Relaxed point defects in Ho2Rh3Ga5 (Ibam)

Each is one defect in a periodic cell, named by the atoms that it adds and removes. Nearby atoms may have rearranged, and its site needn't be the most stable one. Unless it was free, the lattice is the bulk crystal's, which may come from another functional.

One Ga vacancy (Ga29Ho12Rh18), relaxed in r2SCAN:
59
Lattice="-9.7508 0 0 4.8754 6.3714 -8.4241 -4.8754 -6.3714 -8.4241" pbc="T T T"
Rh -9.751 -0.083 -15.444
Ga -4.875 0.02 -15.444
Ga -1.661 1.135 -14.094
Rh -3.969 1.925 -14.052
Rh -5.704 -1.923 -14.044
Ho -2.684 -1.801 -14.03
Ga -7.986 -1.1 -14.024
Ho -7.109 1.855 -14.033
Ga -4.879 0.007 -12.656
Rh 0.007 0.01 -12.65
Ga -0.001 2.572 -12.682
Ga -9.749 -2.575 -12.636
Ho -2.672 1.798 -11.253
Rh -4.031 -1.926 -11.24
Ho -7.073 -1.805 -11.226
Ga -1.729 -1.109 -11.234
Ga -8.014 1.107 -11.232
Rh -5.714 1.905 -11.227
Ga -4.874 -3.799 -9.782
Ga -9.76 -2.586 -9.824
Rh -9.744 -0.004 -9.83
Ga -4.873 -0.018 -9.835
Ga -0.006 2.565 -9.835
Ga -4.878 3.797 -9.828
Rh -5.722 -1.92 -8.457
Ga -12.966 -5.236 -8.37
Ho -7.517 -4.516 -8.431
Rh -10.657 -4.447 -8.412
Ho -2.701 -1.817 -8.415
Ga -8.018 -1.118 -8.415
Ga -1.743 1.1 -8.426
Ho -7.082 1.814 -8.423
Rh -4.051 1.894 -8.425
Rh 0.828 4.448 -8.42
Ho -2.192 4.571 -8.434
Ga 3.11 5.272 -8.44
Ga -9.751 -2.577 -7.02
Ga -4.875 -0.037 -7.02
Rh 0 0 -7.02
Ga 0 2.565 -7.02
Ga -4.875 3.771 -7.02
Rh -4.029 -1.92 -5.584
Ho -7.05 -1.817 -5.625
Ga -1.733 -1.118 -5.625
Ga -8.007 1.1 -5.614
Ho -2.669 1.814 -5.617
Rh -5.7 1.894 -5.615
Ga -9.742 -2.586 -4.217
Ga -4.878 -0.018 -4.206
Rh -0.007 -0.004 -4.21
Ga 0.006 2.565 -4.206
Rh -5.72 -1.926 -2.8
Ho -2.678 -1.805 -2.815
Ga -8.022 -1.109 -2.806
Ga -1.737 1.107 -2.808
Ho -7.079 1.798 -2.787
Rh -4.036 1.905 -2.813
Ga -4.872 0.007 -1.384
Rh -0.007 0.01 -1.39
